Relaxed structures from a DFT study of Ge on Ga's site at the threading mixed (a+c) dislocation in GaN (P63mc)

They can include metastable forms and reference structures, such as a clean host or a free molecule. Learned potentials proposed many of the starting structures, and made any amorphous part.

The defect in the dipole's cell (Ga335GeN336, charge +1), relaxed in r2SCAN:
672
Lattice="19.2073 -19.3712 2.4399 18.9034 19.3712 -3.2153 0 0 10.3674" pbc="T T T"
N 16.946 12.001 -1.868
N 21.707 9.213 -1.777
N 20.168 11.983 -1.759
N 23.336 11.993 -1.796
N 15.515 14.848 -1.817
N 18.753 14.763 -1.662
Ga 13.665 10.168 -1.566
N 21.931 14.76 -1.638
Ga 28.038 7.448 -1.508
Ga 26.448 10.162 -1.374
N 20.641 17.536 -1.428
N 17.47 17.581 -1.427
Ga 16.889 10.116 -1.281
Ga 15.331 12.943 -1.319
Ga 24.91 7.423 -1.201
Ga 20.114 10.129 -1.151
Ga 23.298 10.157 -1.181
Ga 24.939 12.914 -1.188
Ga 26.616 4.716 -1.122
Ga 18.544 7.349 -1.143
Ga 21.756 7.386 -1.086
Ga 18.578 12.893 -1.127
Ga 21.778 12.904 -1.091
Ga 17.233 15.709 -0.98
Ga 20.335 4.612 -0.911
Ga 23.51 4.645 -0.935
Ga 20.385 15.673 -0.934
Ga 28.59 2.09 -0.781
Ga 25.46 1.911 -0.686
Ga 19.111 18.461 -0.702
Ga 35.342 0.987 -0.617
Ga 32.2 1.269 -0.593
Ga 19.143 1.821 -0.62
Ga 22.302 1.865 -0.626
Ga 30.303 -0.51 -0.458
N 32.565 4.782 -0.375
Ga 21.056 -0.928 -0.291
Ga 24.212 -0.888 -0.315
Ga 27.347 -0.808 -0.326
N 7.079 4.641 -0.284
Ga 12.852 0.538 -0.127
Ga 34.169 3.791 -0.108
N 10.352 4.576 -0.119
N 8.859 7.397 -0.071
Ga 26.171 -3.632 0.03
Ga 9.885 0.84 0.028
Ga 6.736 0.911 0.037
Ga 3.573 0.92 0.052
N 10.519 10.212 0.083
Ga 29.39 -3.546 0.211
N 12.116 7.33 0.208
Ga 16.789 -3.801 0.316
Ga 5.445 3.695 0.261
Ga 8.654 3.663 0.326
N 29.548 4.8 0.268
N 13.708 4.414 0.391
Ga 7.208 6.468 0.448
N 27.975 7.47 0.432
N 13.716 10.192 0.406
Ga 11.925 3.575 0.551
Ga 10.426 6.412 0.63
N 15.325 7.288 0.583
N 26.402 10.183 0.57
N 15.376 12.977 0.646
Ga 31.219 -6.296 0.67
N 12.2 -4.773 0.721
Ga 31.185 4.095 0.714
N 24.889 7.417 0.745
N 16.914 10.124 0.684
Ga 15.394 -6.588 0.83
N 26.592 4.688 0.819
N 18.563 7.331 0.82
N 20.112 10.134 0.806
N 23.275 10.166 0.769
N 18.572 12.918 0.832
N 24.892 12.946 0.761
N 10.639 -7.439 0.88
N 17.131 4.505 0.927
Ga 29.601 6.609 0.883
N 21.758 7.373 0.868
Ga 12.077 9.206 0.85
N 21.749 12.928 0.863
N 33.523 -1.59 1.037
N 20.364 4.58 1.049
N 23.525 4.619 1.017
Ga 13.669 6.288 1.007
Ga 13.689 12.065 1.046
N 17.151 15.729 0.973
N 20.332 15.705 1.021
Ga 28.014 9.275 1.058
N 7.548 -7.389 1.232
Ga 13.842 -4.066 1.182
N 28.653 2.009 1.169
Ga 15.272 9.175 1.18
N 19.055 18.497 1.25
Ga 12.272 -6.585 1.33
N 9.225 -4.667 1.262
N 35.375 1.058 1.342
N 32.248 1.343 1.345
N 19.173 1.778 1.339
N 22.339 1.83 1.331
N 25.504 1.869 1.273
Ga 26.498 6.533 1.315
Ga 24.876 9.249 1.339
Ga 16.938 11.974 1.346
N 16.017 1.632 1.354
Ga 28.189 3.838 1.413
Ga 16.95 6.4 1.401
Ga 18.509 9.196 1.401
Ga 23.341 11.99 1.438
Ga 15.497 14.777 1.448
Ga 10.688 -9.24 1.496
N 6.162 -4.609 1.491
Ga 33.459 -3.406 1.454
N 30.303 -0.525 1.46
Ga 20.189 6.448 1.548
Ga 23.369 6.477 1.52
Ga 21.716 9.223 1.453
Ga 20.161 11.973 1.467
N 11.204 -1.986 1.56
N 24.249 -0.928 1.641
N 27.385 -0.859 1.624
Ga 15.62 3.502 1.594
Ga 18.724 14.74 1.573
Ga 21.912 14.744 1.594
N 8.061 -1.85 1.68
N 14.767 -1.367 1.704
N 17.907 -1.062 1.725
N 21.086 -0.968 1.667
Ga 18.814 3.649 1.747
Ga 25.136 3.73 1.687
Ga 9.162 -6.505 1.775
Ga 10.83 -3.824 1.845
N 4.901 -1.833 1.758
Ga 35.2 -0.8 1.776
N 12.836 0.568 1.802
Ga 21.999 3.696 1.772
N 34.142 3.874 1.825
Ga 17.454 17.541 1.802
Ga 20.617 17.514 1.802
N 23.034 -3.713 1.948
Ga 32.111 -0.554 1.924
N 19.874 -3.753 2.022
N 26.243 -3.672 1.994
N 3.6 0.944 2.007
N 6.761 0.939 1.991
N 9.9 0.882 1.979
Ga 27.164 1.032 1.998
Ga 30.371 1.518 2.049
N 23.07 -14.725 2.123
Ga 7.769 -3.709 2.13
Ga 17.675 0.825 2.107
Ga 20.81 0.908 2.082
Ga 23.974 0.949 2.053
Ga 33.858 2.027 2.145
N 19.901 -14.72 2.194
N 24.827 -11.969 2.248
N 21.621 -6.488 2.188
N 24.813 -6.458 2.169
N 29.528 -3.561 2.172
Ga 14.657 0.574 2.25
N 5.471 3.72 2.219
N 21.629 -11.98 2.269
N 23.267 -9.225 2.258
N 26.484 -9.196 2.312
N 28.052 -6.392 2.312
N 16.77 -3.885 2.253
Ga 4.639 -3.692 2.252
N 8.687 3.699 2.289
N 16.782 -14.656 2.391
N 18.473 -11.968 2.433
N 20.091 -9.247 2.358
N 18.471 -6.54 2.371
Ga 19.557 -1.887 2.442
Ga 22.719 -1.841 2.388
Ga 25.884 -1.789 2.387
Ga 29.061 -1.665 2.366
Ga 12.882 -1.405 2.404
Ga 9.71 -1.004 2.382
Ga 6.528 -0.931 2.449
N 7.232 6.488 2.408
Ga 19.614 -18.448 2.532
Ga 16.393 -2.038 2.533
Ga 3.361 -0.921 2.49
N 11.962 3.597 2.511
N 31.06 3.747 2.527
N 16.934 -9.257 2.618
N 10.463 6.432 2.597
Ga 21.479 -15.682 2.726
N 31.333 -6.265 2.654
Ga 21.49 -4.624 2.691
Ga 24.666 -4.584 2.67
Ga 11.567 1.699 2.711
Ga 8.39 1.817 2.722
Ga 2.058 1.852 2.737
Ga 5.22 1.851 2.71
Ga 18.34 -15.67 2.844
N 15.332 -11.937 2.753
Ga 23.233 -7.372 2.841
N 15.336 -6.561 2.769
Ga 27.93 -4.494 2.793
N 29.542 6.536 2.822
N 12.114 9.2 2.823
Ga 20.062 -12.916 2.943
Ga 23.222 -12.907 2.851
Ga 21.694 -10.153 2.936
Ga 24.87 -10.127 2.906
Ga 20.085 -7.41 2.95
Ga 26.435 -7.328 2.892
Ga 18.386 -4.685 2.858
Ga 7.101 4.613 2.937
Ga 32.667 4.684 2.875
Ga 28.079 -10.114 3.025
N 13.783 -9.241 3.009
N 13.725 -3.78 2.999
N 13.732 6.3 2.985
N 27.966 9.241 2.999
N 13.711 12.074 3.026
Ga 18.55 -10.161 3.118
Ga 29.67 -7.269 3.11
Ga 10.36 4.531 3.094
Ga 8.848 7.377 3.144
Ga 16.938 -12.881 3.18
N 12.199 -11.896 3.2
Ga 16.964 -7.44 3.233
N 15.301 9.176 3.153
N 12.21 -6.529 3.27
Ga 15.315 -4.722 3.326
Ga 31.339 -4.398 3.294
N 33.161 -3.511 3.295
N 26.444 6.485 3.259
N 24.848 9.231 3.286
Ga 10.484 10.188 3.289
N 16.95 11.994 3.314
Ga 15.41 -10.142 3.446
N 10.632 -9.208 3.437
N 28.095 3.738 3.352
N 16.975 6.38 3.367
Ga 12.077 7.296 3.417
N 18.521 9.195 3.362
N 21.708 9.213 3.407
N 20.167 11.984 3.425
N 23.335 11.994 3.388
N 15.487 14.836 3.396
N 15.539 3.52 3.526
Ga 29.692 4.746 3.514
N 20.178 6.425 3.505
N 23.336 6.444 3.471
N 18.729 14.768 3.533
N 21.923 14.761 3.548
Ga 13.828 -12.798 3.596
N 25.071 3.674 3.634
Ga 13.752 4.416 3.63
Ga 13.671 10.164 3.614
Ga 13.836 -7.445 3.667
N 9.101 -6.464 3.719
N 35.133 -0.798 3.72
N 18.768 3.62 3.705
N 21.948 3.652 3.726
Ga 28.037 7.449 3.676
N 10.734 -3.739 3.78
Ga 15.291 7.288 3.794
Ga 26.448 10.162 3.81
N 20.635 17.535 3.757
N 17.462 17.569 3.757
Ga 12.262 -10.106 3.867
N 32.096 -0.562 3.851
Ga 16.891 10.113 3.903
Ga 15.337 12.936 3.865
Ga 12.348 -4.729 3.967
N 20.758 0.858 4.036
N 23.913 0.893 4.009
N 27.098 0.968 3.959
N 30.301 1.361 3.987
Ga 18.545 7.348 4.041
Ga 24.91 7.424 3.983
Ga 20.114 10.13 4.033
Ga 23.298 10.157 4.002
Ga 24.938 12.914 3.996
Ga 10.705 -7.417 4.124
N 7.7 -3.66 4.076
N 17.626 0.786 4.056
N 33.849 2.096 4.094
Ga 17.083 4.554 4.141
Ga 26.617 4.716 4.062
Ga 21.756 7.386 4.098
Ga 18.575 12.894 4.055
Ga 21.776 12.905 4.093
N 4.582 -3.653 4.203
N 14.62 0.547 4.183
Ga 23.511 4.645 4.249
Ga 17.162 15.698 4.195
Ga 20.367 15.672 4.249
N 22.672 -1.892 4.343
N 25.842 -1.847 4.343
N 28.992 -1.765 4.326
Ga 33.497 -1.684 4.274
N 12.827 -1.328 4.34
N 9.649 -0.952 4.341
Ga 20.336 4.611 4.273
N 19.509 -1.94 4.396
N 3.304 -0.881 4.444
N 6.467 -0.884 4.404
Ga 28.594 2.091 4.404
N 19.639 -18.415 4.488
Ga 7.574 -7.387 4.473
Ga 9.254 -4.692 4.506
N 16.392 -2.115 4.483
Ga 25.464 1.909 4.498
Ga 19.096 18.453 4.48
N 21.445 -4.663 4.643
N 24.647 -4.618 4.63
Ga 35.354 0.994 4.577
Ga 32.21 1.274 4.593
Ga 15.991 1.708 4.577
Ga 19.144 1.821 4.564
Ga 22.305 1.864 4.557
N 21.496 -15.658 4.679
Ga 6.156 -4.624 4.728
Ga 30.319 -0.503 4.717
N 11.503 1.783 4.669
N 2.004 1.89 4.69
N 5.173 1.891 4.665
N 8.348 1.866 4.678
N 18.347 -15.632 4.793
N 23.232 -12.89 4.805
N 23.218 -7.386 4.796
N 18.313 -4.741 4.802
N 27.933 -4.539 4.774
Ga 11.152 -2.073 4.794
N 32.566 4.784 4.81
N 20.055 -12.898 4.892
N 21.681 -10.149 4.887
N 24.878 -10.122 4.864
N 20.043 -7.429 4.897
N 26.446 -7.341 4.856
Ga 8.03 -1.884 4.907
Ga 14.737 -1.285 4.942
Ga 17.886 -1 4.946
Ga 21.061 -0.928 4.893
Ga 24.223 -0.89 4.869
Ga 27.368 -0.813 4.858
N 7.08 4.64 4.899
N 28.105 -10.112 4.99
Ga 4.875 -1.855 4.987
N 16.908 -12.858 5.122
N 18.515 -10.16 5.062
N 29.711 -7.288 5.085
Ga 12.853 0.537 5.056
Ga 34.172 3.795 5.076
N 10.352 4.576 5.065
N 8.859 7.394 5.111
N 16.898 -7.471 5.176
Ga 23.009 -3.678 5.174
Ga 26.213 -3.63 5.207
Ga 9.886 0.84 5.211
Ga 3.576 0.92 5.236
Ga 6.737 0.911 5.221
Ga 18.115 -17.487 5.256
N 15.2 -4.813 5.263
N 31.307 -4.385 5.259
Ga 19.861 -3.712 5.254
N 10.518 10.206 5.261
Ga 19.959 -14.748 5.43
Ga 23.11 -14.75 5.352
N 15.354 -10.161 5.388
Ga 21.62 -6.462 5.42
Ga 24.796 -6.432 5.395
Ga 29.503 -3.549 5.412
Ga 5.446 3.695 5.445
N 12.115 7.329 5.391
N 13.757 -12.847 5.536
Ga 21.661 -11.988 5.502
Ga 24.838 -11.978 5.473
Ga 23.273 -9.215 5.487
Ga 26.47 -9.194 5.533
Ga 28.017 -6.381 5.528
Ga 16.791 -3.801 5.5
Ga 8.655 3.663 5.51
N 29.547 4.799 5.453
Ga 16.86 -14.699 5.632
Ga 20.117 -9.237 5.595
N 13.762 -7.48 5.607
Ga 18.493 -6.511 5.612
N 13.709 4.413 5.575
Ga 7.208 6.466 5.632
N 27.975 7.47 5.616
N 13.711 10.192 5.589
Ga 18.526 -11.983 5.672
Ga 11.926 3.574 5.735
N 12.199 -10.138 5.807
Ga 31.264 -6.296 5.847
Ga 10.426 6.411 5.814
N 15.324 7.289 5.767
N 26.402 10.183 5.754
N 15.367 12.967 5.834
Ga 16.981 -9.266 5.859
N 12.2 -4.773 5.905
Ga 31.185 4.095 5.897
N 24.889 7.416 5.929
N 16.912 10.126 5.869
N 24.891 12.946 5.944
Ga 15.396 -11.971 5.994
Ga 15.395 -6.588 6.014
N 26.593 4.686 6.004
N 18.563 7.331 6.004
Ga 12.075 9.202 6.036
N 20.111 10.135 5.99
N 23.275 10.166 5.952
N 18.567 12.917 6.015
N 21.746 12.928 6.047
N 10.639 -7.438 6.063
N 17.131 4.506 6.111
Ga 29.601 6.609 6.067
N 21.758 7.373 6.052
N 33.494 -1.671 6.224
N 20.365 4.58 6.233
N 23.526 4.618 6.201
Ga 13.669 6.287 6.191
Ga 28.014 9.275 6.242
Ga 13.697 12.051 6.248
N 17.098 15.724 6.154
N 20.315 15.704 6.205
Ga 13.84 -9.269 6.253
Ga 12.267 -11.931 6.443
N 7.547 -7.388 6.416
N 9.224 -4.667 6.446
Ga 13.843 -4.065 6.365
Ga 33.099 -3.558 6.38
N 28.657 2.003 6.355
Ga 15.272 9.174 6.365
N 19.04 18.491 6.433
Ga 12.272 -6.585 6.514
N 35.364 1.024 6.534
N 32.248 1.323 6.532
N 16.017 1.632 6.538
N 19.174 1.778 6.523
N 22.34 1.83 6.515
N 25.507 1.866 6.457
Ga 26.498 6.532 6.499
Ga 24.876 9.249 6.523
Ga 16.934 11.977 6.533
N 30.308 -0.547 6.639
Ga 28.19 3.833 6.597
Ga 16.95 6.4 6.585
Ga 18.508 9.197 6.584
Ga 21.715 9.224 6.637
Ga 23.339 11.991 6.622
Ga 15.409 14.791 6.569
Ga 10.688 -9.24 6.68
N 6.159 -4.609 6.676
N 11.204 -1.986 6.744
Ga 20.189 6.449 6.732
Ga 23.37 6.477 6.704
Ga 20.157 11.975 6.651
Ga 18.695 14.742 6.743
N 21.088 -0.968 6.85
N 24.254 -0.93 6.824
N 27.394 -0.872 6.811
Ga 15.619 3.502 6.778
Ga 21.902 14.745 6.775
N 8.06 -1.851 6.864
N 4.899 -1.833 6.942
N 14.767 -1.367 6.888
N 17.908 -1.061 6.908
Ga 35.154 -0.858 6.945
Ga 18.814 3.65 6.93
Ga 25.137 3.729 6.871
Ga 9.161 -6.505 6.959
Ga 10.829 -3.824 7.029
N 12.836 0.567 6.986
Ga 21.999 3.695 6.956
N 34.142 3.863 7.009
Ga 17.434 17.535 6.977
Ga 20.607 17.513 6.982
N 23.039 -3.713 7.13
Ga 32.12 -0.585 7.093
N 18.057 -17.449 7.208
N 19.876 -3.752 7.205
N 26.259 -3.677 7.171
N 3.598 0.942 7.191
N 6.76 0.939 7.175
N 9.9 0.882 7.163
Ga 23.975 0.948 7.236
Ga 27.166 1.027 7.181
Ga 30.375 1.506 7.233
N 23.072 -14.724 7.306
Ga 7.767 -3.709 7.314
Ga 17.675 0.825 7.29
Ga 20.811 0.908 7.266
Ga 33.857 2.014 7.326
N 19.904 -14.717 7.379
N 24.827 -11.97 7.431
N 23.267 -9.225 7.441
N 21.621 -6.487 7.371
N 24.814 -6.459 7.352
N 16.771 -3.885 7.436
Ga 4.634 -3.692 7.436
N 29.581 -3.619 7.414
Ga 14.657 0.574 7.434
N 5.47 3.719 7.402
N 21.63 -11.979 7.453
N 20.091 -9.246 7.542
N 26.483 -9.201 7.494
N 28.048 -6.407 7.494
N 8.686 3.698 7.473
N 16.785 -14.653 7.575
N 18.474 -11.967 7.617
N 18.471 -6.539 7.555
Ga 19.558 -1.886 7.625
Ga 22.719 -1.841 7.572
Ga 25.884 -1.792 7.571
Ga 29.067 -1.662 7.56
Ga 12.882 -1.405 7.588
Ga 9.709 -1.004 7.566
Ga 6.526 -0.931 7.633
N 7.229 6.484 7.591
Ga 19.62 -18.446 7.718
Ga 16.394 -2.038 7.716
Ga 3.356 -0.923 7.674
N 11.962 3.597 7.694
N 31.061 3.742 7.709
N 16.934 -9.257 7.802
N 31.317 -6.268 7.837
N 10.462 6.43 7.781
Ga 21.48 -15.681 7.91
N 15.332 -11.936 7.936
Ga 21.491 -4.623 7.874
Ga 24.667 -4.586 7.852
Ga 11.567 1.698 7.895
Ga 2.053 1.849 7.921
Ga 8.389 1.816 7.905
Ga 5.218 1.85 7.894
Ga 18.343 -15.666 8.03
Ga 23.222 -12.908 8.035
Ga 23.232 -7.372 8.026
N 15.336 -6.561 7.953
Ga 18.387 -4.685 8.041
Ga 27.904 -4.521 7.989
N 29.542 6.534 8.005
N 12.111 9.199 8.008
Ga 20.063 -12.915 8.127
Ga 21.694 -10.153 8.12
Ga 24.869 -10.129 8.09
Ga 20.085 -7.41 8.133
Ga 26.427 -7.336 8.077
Ga 7.1 4.611 8.121
Ga 32.668 4.679 8.057
Ga 28.076 -10.12 8.208
N 13.783 -9.241 8.193
N 13.725 -3.78 8.183
N 13.732 6.3 8.169
N 27.966 9.241 8.183
N 13.696 12.087 8.213
Ga 18.55 -10.16 8.302
Ga 29.645 -7.293 8.305
N 32.974 -3.621 8.336
Ga 10.36 4.529 8.278
Ga 8.845 7.371 8.329
N 15.298 9.18 8.336
Ga 16.939 -12.879 8.364
N 12.199 -11.895 8.384
Ga 16.965 -7.439 8.417
N 26.444 6.484 8.443
N 12.21 -6.528 8.453
Ga 15.315 -4.722 8.51
Ge 31.236 -4.454 8.457
N 28.094 3.737 8.536
N 18.519 9.197 8.546
N 24.848 9.23 8.47
Ga 10.472 10.177 8.478
Ga 15.41 -10.141 8.63
N 10.632 -9.208 8.621
N 16.974 6.382 8.551
Ga 12.077 7.296 8.602
N 15.539 3.52 8.71
Ga 29.694 4.743 8.697
N 20.177 6.426 8.689
N 23.335 6.445 8.654
Ga 13.828 -12.797 8.78
N 25.07 3.675 8.817
Ga 13.751 4.416 8.814
Ga 13.836 -7.444 8.851
N 9.101 -6.464 8.902
N 35.099 -0.827 8.898
N 18.767 3.62 8.888
N 21.947 3.653 8.91
N 10.733 -3.739 8.964
N 32.071 -0.575 9.031
Ga 15.29 7.29 8.978
Ga 12.261 -10.105 9.051
N 27.091 0.969 9.141
Ga 12.348 -4.728 9.151
N 17.624 0.786 9.239
N 20.755 0.859 9.219
N 23.909 0.894 9.192
N 30.293 1.352 9.168
Ga 10.705 -7.416 9.308
N 7.698 -3.66 9.26
N 33.84 2.089 9.274
Ga 17.082 4.555 9.324
N 4.576 -3.653 9.387
N 14.619 0.548 9.366
N 22.664 -1.892 9.526
N 25.825 -1.848 9.524
N 28.963 -1.761 9.502
Ga 33.455 -1.698 9.45
N 12.826 -1.327 9.524
N 9.648 -0.952 9.525
N 19.505 -1.94 9.579
N 3.297 -0.883 9.628
N 6.464 -0.884 9.588
N 19.636 -18.421 9.672
Ga 7.574 -7.386 9.656
Ga 9.253 -4.691 9.69
N 16.39 -2.116 9.667
N 21.434 -4.665 9.825
N 24.618 -4.622 9.809
Ga 15.99 1.708 9.76
N 5.17 1.89 9.849
N 21.495 -15.66 9.863
Ga 6.152 -4.623 9.911
N 27.842 -4.553 9.943
N 11.502 1.783 9.853
N 2 1.888 9.874
N 8.347 1.866 9.862
N 18.343 -15.642 9.978
N 23.23 -12.892 9.989
N 24.874 -10.126 10.047
N 23.21 -7.39 9.98
N 26.431 -7.35 10.039
N 18.309 -4.743 9.986
Ga 11.151 -2.073 9.977
N 20.053 -12.901 10.076
N 21.678 -10.152 10.071
N 20.04 -7.431 10.08
Ga 8.029 -1.884 10.09
Ga 14.736 -1.285 10.125
Ga 17.884 -0.999 10.13
N 18.514 -10.162 10.246
N 28.097 -10.123 10.172
Ga 4.871 -1.855 10.17
N 16.907 -12.862 10.306
N 29.679 -7.32 10.269
N 31.039 -4.487 10.268
Ga 18.104 -17.503 10.436
N 16.896 -7.472 10.359
N 15.199 -4.814 10.447
Ga 19.855 -3.712 10.438
Ga 22.994 -3.678 10.359
Ga 23.108 -14.752 10.536
Ga 19.956 -14.753 10.613
N 15.353 -10.163 10.571
Ga 21.616 -6.463 10.604
Ga 24.787 -6.435 10.578
N 13.758 -12.851 10.72
Ga 21.659 -11.991 10.686
Ga 24.835 -11.981 10.657
Ga 23.27 -9.218 10.671
Ga 26.465 -9.199 10.717
Ga 27.997 -6.385 10.714
Ga 16.858 -14.705 10.815
Ga 20.116 -9.239 10.779
N 13.762 -7.481 10.791
Ga 18.491 -6.511 10.796
Ga 18.524 -11.985 10.856
N 12.199 -10.139 10.991
Ga 16.98 -9.268 11.043
Ga 15.396 -11.974 11.178
Ga 13.839 -9.27 11.437
Ga 12.268 -11.933 11.627
N 18.049 -17.458 12.389
